Relaxed surfaces of ZnInGeAs3 (Cm)

Miller indices refer to the conventional cell with roughly a = 13.8 Å, b = 4.2 Å, c = 5.9 Å, beta = 115.2°. A slab's termination, or an adsorbate's site, needn't be the most stable one. Unless it was free, the lattice is the bulk crystal's, which may come from another functional.

A (100) slab (6 As, 2 Ge, 2 In and 2 Zn atoms), relaxed in RPBE with the first 4 atoms held:
12
Lattice="4.2028 0 0 0 5.9606 0 0 0 24.8275" pbc="T T F"
As 2.101 1.576 11.361
In 0 5.876 11.351
Zn 2.101 2.996 13.466
As 0 4.322 13.548
As 2.101 1.519 7.09
Zn 0 0.362 7.643
As 0 4.303 9.137
Ge 2.101 2.801 9.157
As 2.101 1.263 15.376
Ge 0 5.774 15.557
In 2.101 3.213 17.16
As 0 4.694 17.832

A (100) slab with N added as an adsorbate (12 As, 4 Ge, 4 In, 1 N and 4 Zn atoms), relaxed in RPBE with the first 16 atoms held:
25
Lattice="4.2028 5.9606 0 -4.2028 5.9606 0 0 0 24.8275" pbc="T T F"
As 0 4.694 5.746
As 0 10.655 5.746
In -2.101 3.213 6.417
In 2.101 3.213 6.417
Ge 0 5.774 8.02
Ge 0 11.734 8.02
As -2.101 7.224 8.201
As 2.101 7.224 8.201
As 0 4.322 10.03
As 0 10.283 10.03
Zn -2.101 2.996 10.111
Zn 2.101 2.996 10.111
In 0 5.876 12.226
As -2.101 7.537 12.216
As 2.101 7.537 12.216
In 0 11.837 12.226
Ge -2.12 8.786 14.416
Ge 2.133 8.781 14.351
As -0.01 10.245 14.449
As -0.009 4.332 14.455
N 2.618 7.551 15.692
Zn 0.139 0.388 15.886
Zn -0.378 6.178 16.179
As -2.2 7.69 16.614
As 1.95 6.471 16.973

A (100) slab with N added as an adsorbate (12 As, 4 Ge, 4 In, 1 N and 4 Zn atoms), relaxed in RPBE with the first 16 atoms held:
25
Lattice="4.2028 5.9606 0 -4.2028 5.9606 0 0 0 24.8275" pbc="T T F"
As 0 4.694 5.746
As 0 10.655 5.746
In -2.101 3.213 6.417
In 2.101 3.213 6.417
Ge 0 5.774 8.02
Ge 0 11.734 8.02
As -2.101 7.224 8.201
As 2.101 7.224 8.201
As 0 4.322 10.03
As 0 10.283 10.03
Zn -2.101 2.996 10.111
Zn 2.101 2.996 10.111
In 0 5.876 12.226
As -2.101 7.537 12.216
As 2.101 7.537 12.216
In 0 11.837 12.226
As 0.099 4.265 14.361
Ge -2.111 8.728 14.433
As 0.022 10.131 14.404
Ge 2.038 8.584 14.499
N 0.366 5.421 15.819
Zn 4.025 6.124 15.878
As 1.679 6.73 16.332
Zn -1.137 6.361 16.45
As -2.845 7.879 16.704

A (100) slab with N added as an adsorbate (12 As, 4 Ge, 4 In, 1 N and 4 Zn atoms), relaxed in RPBE with the first 16 atoms held:
25
Lattice="4.2028 5.9606 0 -4.2028 5.9606 0 0 0 24.8275" pbc="T T F"
As 0 4.694 5.746
As 0 10.655 5.746
In -2.101 3.213 6.417
In 2.101 3.213 6.417
Ge 0 5.774 8.02
Ge 0 11.734 8.02
As -2.101 7.224 8.201
As 2.101 7.224 8.201
As 0 4.322 10.03
As 0 10.283 10.03
Zn -2.101 2.996 10.111
Zn 2.101 2.996 10.111
In 0 5.876 12.226
As -2.101 7.537 12.216
As 2.101 7.537 12.216
In 0 11.837 12.226
As -0.437 4.526 14.509
Ge -1.822 8.532 14.52
Ge 2.12 8.578 14.482
As 0.138 10.095 14.452
N 1.135 3.846 15.293
Zn -3.687 6.185 15.919
As -1.255 6.489 16.037
Zn 1.875 5.429 16.053
As 2.749 7.518 16.67

A (100) slab (12 As, 4 Ge, 4 In and 4 Zn atoms), relaxed in RPBE with the first 16 atoms held:
24
Lattice="4.2028 5.9606 0 -4.2028 5.9606 0 0 0 24.8275" pbc="T T F"
As 0 4.694 5.746
As 0 10.655 5.746
In -2.101 3.213 6.417
In 2.101 3.213 6.417
Ge 0 5.774 8.02
Ge 0 11.734 8.02
As -2.101 7.224 8.201
As 2.101 7.224 8.201
As 0 4.322 10.03
As 0 10.283 10.03
Zn -2.101 2.996 10.111
Zn 2.101 2.996 10.111
In 0 5.876 12.226
As -2.101 7.537 12.216
As 2.101 7.537 12.216
In 0 11.837 12.226
As 0 4.305 14.443
Ge -2.1 8.765 14.416
Ge 2.102 8.766 14.416
As 0.001 10.266 14.443
Zn 0 0.367 15.93
Zn 0.002 6.326 15.93
As -2.1 7.479 16.483
As 2.102 7.481 16.484

A (010) slab with N added as an adsorbate (12 As, 4 Ge, 4 In, 1 N and 4 Zn atoms), relaxed in RPBE with the first 12 atoms held:
25
Lattice="5.9606 0 0 0.0258 12.5927 0 0 0 20.6442" pbc="T T F"
As 4.554 10.4 5.618
As 4.224 1.958 5.75
As 4.385 6.481 5.651
In 5.592 4.181 6.364
Zn 5.619 12.546 6.395
Ge 5.608 8.393 6.465
Ge 2.973 2.032 7.877
Zn 3.176 6.3 7.917
In 3.079 10.48 7.902
As 1.469 0.062 8.049
As 1.721 4.194 8.026
As 1.474 8.25 8.142
As 4.416 1.988 9.974
As 4.454 6.372 10.089
As 4.735 10.501 10.142
Zn 0.157 0.058 10.206
In 0.093 4.202 10.27
Ge 5.975 8.332 10.251
N 1.402 0.675 11.612
Ge 2.66 2.134 11.746
Zn 2.645 6.207 11.769
In 2.874 10.196 12.055
As 1.195 8.166 12.425
As 1.502 4.147 12.566
As 2.248 0.116 13.172

A (010) slab with N added as an adsorbate (12 As, 4 Ge, 4 In, 1 N and 4 Zn atoms), relaxed in RPBE with the first 12 atoms held:
25
Lattice="5.9606 0 0 0.0258 12.5927 0 0 0 20.6442" pbc="T T F"
As 4.554 10.4 5.618
As 4.224 1.958 5.75
As 4.385 6.481 5.651
In 5.592 4.181 6.364
Zn 5.619 12.546 6.395
Ge 5.608 8.393 6.465
Ge 2.973 2.032 7.877
Zn 3.176 6.3 7.917
In 3.079 10.48 7.902
As 1.469 0.062 8.049
As 1.721 4.194 8.026
As 1.474 8.25 8.142
As 4.575 1.946 9.9
As 4.449 6.393 10.089
As 4.693 10.538 10.096
Ge 5.927 8.377 10.23
Zn 0.27 12.574 10.216
In 0.147 4.241 10.404
In 2.605 10.543 11.742
Ge 2.974 1.857 11.75
Zn 2.686 6.675 11.76
As 1.133 8.44 12.425
As 1.379 0.21 12.491
N 3.094 3.401 12.672
As 1.666 4.515 12.708

A (010) slab (12 As, 4 Ge, 4 In and 4 Zn atoms), relaxed in RPBE with the first 12 atoms held:
24
Lattice="5.9606 0 0 0.0258 12.5927 0 0 0 20.6442" pbc="T T F"
As 4.554 10.4 5.618
As 4.224 1.958 5.75
As 4.385 6.481 5.651
In 5.592 4.181 6.364
Zn 5.619 12.546 6.395
Ge 5.608 8.393 6.465
Ge 2.973 2.032 7.877
Zn 3.176 6.3 7.917
In 3.079 10.48 7.902
As 1.469 0.062 8.049
As 1.721 4.194 8.026
As 1.474 8.25 8.142
As 4.435 1.965 10.002
As 4.462 6.364 10.091
As 4.716 10.504 10.118
Zn 0.176 0.024 10.222
In 0.089 4.194 10.239
Ge 5.96 8.34 10.267
Ge 2.601 2.108 11.673
Zn 2.616 6.269 11.745
In 2.628 10.497 11.779
As 1.252 8.278 12.392
As 1.382 0.196 12.492
As 1.561 4.119 12.522

A (100) slab with O added as an adsorbate (12 As, 4 Ge, 4 In, 1 O and 4 Zn atoms), relaxed in RPBE with the first 16 atoms held:
25
Lattice="4.2028 5.9606 0 -4.2028 5.9606 0 0 0 24.8275" pbc="T T F"
As 0 4.694 5.746
As 0 10.655 5.746
In -2.101 3.213 6.417
In 2.101 3.213 6.417
Ge 0 5.774 8.02
Ge 0 11.734 8.02
As -2.101 7.224 8.201
As 2.101 7.224 8.201
As 0 4.322 10.03
As 0 10.283 10.03
Zn -2.101 2.996 10.111
Zn 2.101 2.996 10.111
In 0 5.876 12.226
As -2.101 7.537 12.216
As 2.101 7.537 12.216
In 0 11.837 12.226
As 0.004 4.259 14.392
Ge 2.156 8.701 14.435
Ge -2.067 8.761 14.414
As 0.036 10.248 14.426
Zn -3.969 6.283 15.881
Zn -0.296 6.031 16.092
As -2.052 7.626 16.576
As 2.487 7.656 16.752
O 1.31 6.397 17.082

A (100) slab with O added as an adsorbate (12 As, 4 Ge, 4 In, 1 O and 4 Zn atoms), relaxed in RPBE with the first 16 atoms held:
25
Lattice="4.2028 5.9606 0 -4.2028 5.9606 0 0 0 24.8275" pbc="T T F"
As -2.101 7.479 5.84
As 2.101 7.479 5.84
Zn 0 0.362 6.393
Zn 0 6.323 6.393
As 0 4.303 7.887
Ge -2.101 8.762 7.907
Ge 2.101 8.762 7.907
As 0 10.263 7.887
In 0 5.876 10.101
As -2.101 7.537 10.111
As 2.101 7.537 10.111
In 0 11.837 10.101
Zn -2.101 2.996 12.216
Zn 2.101 2.996 12.216
As 0 4.322 12.298
As 0 10.283 12.298
As 2.101 7.245 14.133
As -2.101 7.256 14.123
Ge -0.027 5.806 14.268
Ge 0.027 11.767 14.268
O -2.101 7.798 15.822
In -2.101 3.223 15.944
In 2.101 3.855 16.33
As -0.216 4.99 16.641
As 0.216 10.951 16.641

A (100) slab with O added as an adsorbate (12 As, 4 Ge, 4 In, 1 O and 4 Zn atoms), relaxed in RPBE with the first 16 atoms held:
25
Lattice="4.2028 5.9606 0 -4.2028 5.9606 0 0 0 24.8275" pbc="T T F"
As 0 4.694 5.746
As 0 10.655 5.746
In -2.101 3.213 6.417
In 2.101 3.213 6.417
Ge 0 5.774 8.02
Ge 0 11.734 8.02
As -2.101 7.224 8.201
As 2.101 7.224 8.201
As 0 4.322 10.03
As 0 10.283 10.03
Zn -2.101 2.996 10.111
Zn 2.101 2.996 10.111
In 0 5.876 12.226
As -2.101 7.537 12.216
As 2.101 7.537 12.216
In 0 11.837 12.226
As -0.016 4.282 14.424
Ge 2.099 8.695 14.419
Ge -2.103 8.76 14.424
As 0.011 10.244 14.424
Zn -3.983 6.182 16.019
Zn -0.227 6.181 16.018
As 2.098 7.2 16.566
As -2.104 7.62 16.611
O 2.097 8.3 17.833

A (100) slab with CO added as an adsorbate (12 As, 1 C, 4 Ge, 4 In, 1 O and 4 Zn atoms), relaxed in RPBE with the first 16 atoms held:
26
Lattice="4.2028 5.9606 0 -4.2028 5.9606 0 0 0 24.8275" pbc="T T F"
As 0 4.694 5.746
As 0 10.655 5.746
In -2.101 3.213 6.417
In 2.101 3.213 6.417
Ge 0 5.774 8.02
Ge 0 11.734 8.02
As -2.101 7.224 8.201
As 2.101 7.224 8.201
As 0 4.322 10.03
As 0 10.283 10.03
Zn -2.101 2.996 10.111
Zn 2.101 2.996 10.111
In 0 5.876 12.226
As -2.101 7.537 12.216
As 2.101 7.537 12.216
In 0 11.837 12.226
As -0.001 4.309 14.426
Ge -2.103 8.765 14.414
Ge 2.1 8.765 14.414
As -0.002 10.271 14.448
Zn -0.001 0.382 15.94
Zn -0.002 6.181 16.13
As -2.098 7.494 16.489
As 2.095 7.494 16.489
C 0.006 5.081 18.122
O 0.018 4.805 19.229

A (100) slab with CO added as an adsorbate (12 As, 1 C, 4 Ge, 4 In, 1 O and 4 Zn atoms), relaxed in RPBE with the first 16 atoms held:
26
Lattice="4.2028 5.9606 0 -4.2028 5.9606 0 0 0 24.8275" pbc="T T F"
As -2.101 7.479 5.84
As 2.101 7.479 5.84
Zn 0 0.362 6.393
Zn 0 6.323 6.393
As 0 4.303 7.887
Ge -2.101 8.762 7.907
Ge 2.101 8.762 7.907
As 0 10.263 7.887
In 0 5.876 10.101
As -2.101 7.537 10.111
As 2.101 7.537 10.111
In 0 11.837 10.101
Zn -2.101 2.996 12.216
Zn 2.101 2.996 12.216
As 0 4.322 12.298
As 0 10.283 12.298
As -2.101 7.225 14.127
As 2.101 7.225 14.127
Ge 0 5.778 14.304
Ge 0 11.738 14.305
In -2.102 3.215 15.911
In 2.102 3.215 15.911
As 0 4.697 16.576
As 0 10.659 16.579
C 0 5.444 20.921
O 0 6.584 20.929

A (010) slab with O added as an adsorbate (12 As, 4 Ge, 4 In, 1 O and 4 Zn atoms), relaxed in RPBE with the first 12 atoms held:
25
Lattice="5.9606 0 0 0.0258 12.5927 0 0 0 20.6442" pbc="T T F"
As 4.554 10.4 5.618
As 4.224 1.958 5.75
As 4.385 6.481 5.651
In 5.592 4.181 6.364
Zn 5.619 12.546 6.395
Ge 5.608 8.393 6.465
Ge 2.973 2.032 7.877
Zn 3.176 6.3 7.917
In 3.079 10.48 7.902
As 1.469 0.062 8.049
As 1.721 4.194 8.026
As 1.474 8.25 8.142
As 4.432 1.913 10.017
As 4.518 6.341 10.058
As 4.692 10.467 10.095
Ge 5.969 8.324 10.223
Zn 0.189 12.553 10.209
In 0.151 4.119 10.345
Ge 2.558 1.904 11.654
In 2.602 10.433 11.728
Zn 2.886 6.655 11.859
As 1.181 8.302 12.404
As 1.319 0.034 12.485
As 1.567 3.837 12.837
O 2.857 5.011 12.898

A (010) slab with O added as an adsorbate (12 As, 4 Ge, 4 In, 1 O and 4 Zn atoms), relaxed in RPBE with the first 12 atoms held:
25
Lattice="5.9606 0 0 0.0258 12.5927 0 0 0 20.6442" pbc="T T F"
As 4.554 10.4 5.618
As 4.224 1.958 5.75
As 4.385 6.481 5.651
In 5.592 4.181 6.364
Zn 5.619 12.546 6.395
Ge 5.608 8.393 6.465
Ge 2.973 2.032 7.877
Zn 3.176 6.3 7.917
In 3.079 10.48 7.902
As 1.469 0.062 8.049
As 1.721 4.194 8.026
As 1.474 8.25 8.142
As 4.61 1.933 9.827
As 4.415 6.379 10.102
As 4.649 10.496 10.141
In 0.063 4.248 10.223
Zn 0.223 12.529 10.209
Ge 5.931 8.342 10.269
O 3.646 1.593 11.359
Zn 2.6 6.27 11.779
In 2.564 10.496 11.845
Ge 2.093 2.029 12.146
As 1.196 8.248 12.41
As 1.304 4.261 12.628
As 0.996 12.555 12.659

A (010) slab with CO added as an adsorbate (12 As, 1 C, 4 Ge, 4 In, 1 O and 4 Zn atoms), relaxed in RPBE with the first 12 atoms held:
26
Lattice="5.9606 0 0 0.0258 12.5927 0 0 0 20.6442" pbc="T T F"
As 4.554 10.4 5.618
As 4.224 1.958 5.75
As 4.385 6.481 5.651
In 5.592 4.181 6.364
Zn 5.619 12.546 6.395
Ge 5.608 8.393 6.465
Ge 2.973 2.032 7.877
Zn 3.176 6.3 7.917
In 3.079 10.48 7.902
As 1.469 0.062 8.049
As 1.721 4.194 8.026
As 1.474 8.25 8.142
As 4.441 1.955 10.002
As 4.462 6.363 10.094
As 4.715 10.491 10.11
Zn 0.184 0.004 10.227
In 0.082 4.187 10.238
Ge 5.964 8.333 10.267
Ge 2.615 2.097 11.678
Zn 2.622 6.25 11.743
In 2.669 10.467 11.825
As 1.254 8.255 12.39
As 1.397 0.181 12.486
As 1.56 4.106 12.523
C 4.132 10.333 14.428
O 4.499 10.355 15.505

A (010) slab with CO added as an adsorbate (12 As, 1 C, 4 Ge, 4 In, 1 O and 4 Zn atoms), relaxed in RPBE with the first 12 atoms held:
26
Lattice="5.9606 0 0 0.0258 12.5927 0 0 0 20.6442" pbc="T T F"
As 4.554 10.4 5.618
As 4.224 1.958 5.75
As 4.385 6.481 5.651
In 5.592 4.181 6.364
Zn 5.619 12.546 6.395
Ge 5.608 8.393 6.465
Ge 2.973 2.032 7.877
Zn 3.176 6.3 7.917
In 3.079 10.48 7.902
As 1.469 0.062 8.049
As 1.721 4.194 8.026
As 1.474 8.25 8.142
As 4.444 1.967 10.003
As 4.438 6.363 10.099
As 4.716 10.481 10.119
Zn 0.169 0.005 10.221
In 0.091 4.21 10.236
Ge 5.967 8.315 10.263
Ge 2.614 2.1 11.674
In 2.615 10.49 11.765
Zn 2.76 6.28 11.939
As 1.251 8.272 12.393
As 1.384 0.191 12.484
As 1.556 4.101 12.523
C 3.854 6.348 13.933
O 4.066 6.295 15.053

A (100) slab with H added as an adsorbate (12 As, 4 Ge, 1 H, 4 In and 4 Zn atoms), relaxed in RPBE with the first 16 atoms held:
25
Lattice="4.2028 5.9606 0 -4.2028 5.9606 0 0 0 24.8275" pbc="T T F"
As 0 4.694 5.746
As 0 10.655 5.746
In -2.101 3.213 6.417
In 2.101 3.213 6.417
Ge 0 5.774 8.02
Ge 0 11.734 8.02
As -2.101 7.224 8.201
As 2.101 7.224 8.201
As 0 4.322 10.03
As 0 10.283 10.03
Zn -2.101 2.996 10.111
Zn 2.101 2.996 10.111
In 0 5.876 12.226
As -2.101 7.537 12.216
As 2.101 7.537 12.216
In 0 11.837 12.226
Ge -2.101 8.831 14.319
As -0.007 4.282 14.433
Ge 2.101 8.759 14.43
As 0.007 10.243 14.433
Zn 0.219 6.233 15.963
Zn 3.984 6.233 15.963
As -2.101 7.174 16.201
As 2.101 7.604 16.627
H -2.101 8.236 17.307

A (010) slab with H added as an adsorbate (12 As, 4 Ge, 1 H, 4 In and 4 Zn atoms), relaxed in RPBE with the first 12 atoms held:
25
Lattice="5.9606 0 0 0.0258 12.5927 0 0 0 20.6442" pbc="T T F"
As 4.554 10.4 5.618
As 4.224 1.958 5.75
As 4.385 6.481 5.651
In 5.592 4.181 6.364
Zn 5.619 12.546 6.395
Ge 5.608 8.393 6.465
Ge 2.973 2.032 7.877
Zn 3.176 6.3 7.917
In 3.079 10.48 7.902
As 1.469 0.062 8.049
As 1.721 4.194 8.026
As 1.474 8.25 8.142
As 4.438 1.959 9.959
As 4.459 6.332 10.079
As 4.68 10.499 10.119
Zn 0.174 0.031 10.242
In 0.118 4.151 10.275
Ge 5.948 8.326 10.255
Zn 2.634 6.305 11.756
In 2.584 10.509 11.795
Ge 2.945 2.089 11.973
As 1.363 0.221 12.429
As 1.213 8.269 12.394
As 1.593 4.118 12.482
H 4.034 2.043 13.095

A (010) slab with H added as an adsorbate (12 As, 4 Ge, 1 H, 4 In and 4 Zn atoms), relaxed in RPBE with the first 12 atoms held:
25
Lattice="5.9606 0 0 0.0258 12.5927 0 0 0 20.6442" pbc="T T F"
As 4.554 10.4 5.618
As 4.224 1.958 5.75
As 4.385 6.481 5.651
In 5.592 4.181 6.364
Zn 5.619 12.546 6.395
Ge 5.608 8.393 6.465
Ge 2.973 2.032 7.877
Zn 3.176 6.3 7.917
In 3.079 10.48 7.902
As 1.469 0.062 8.049
As 1.721 4.194 8.026
As 1.474 8.25 8.142
As 4.404 2.046 10.029
Zn 0.022 0.094 10.112
As 4.455 6.334 10.107
As 4.709 10.475 10.117
Ge 5.948 8.305 10.245
In 0.162 4.169 10.282
Zn 2.621 6.233 11.788
In 2.688 10.267 11.811
As 1.653 0.176 12.053
Ge 3.092 2.265 12.162
As 1.18 8.201 12.425
As 1.537 4.15 12.593
H 0.873 0.175 13.37

A (010) slab with H added as an adsorbate (12 As, 4 Ge, 1 H, 4 In and 4 Zn atoms), relaxed in RPBE with the first 12 atoms held:
25
Lattice="5.9606 0 0 0.0258 12.5927 0 0 0 20.6442" pbc="T T F"
As 4.554 10.4 5.618
As 4.224 1.958 5.75
As 4.385 6.481 5.651
In 5.592 4.181 6.364
Zn 5.619 12.546 6.395
Ge 5.608 8.393 6.465
Ge 2.973 2.032 7.877
Zn 3.176 6.3 7.917
In 3.079 10.48 7.902
As 1.469 0.062 8.049
As 1.721 4.194 8.026
As 1.474 8.25 8.142
As 4.388 1.958 10.043
As 4.484 6.295 10.081
As 4.731 10.543 10.111
Zn 0.216 0.122 10.234
Ge 5.879 8.33 10.156
In 0.14 4.09 10.274
Zn 2.731 5.96 11.77
In 2.678 10.747 11.79
As 1.588 8.258 12.043
Ge 2.902 2.094 12.084
As 1.296 0.246 12.534
As 1.488 4.065 12.612
H 0.555 8.371 13.169
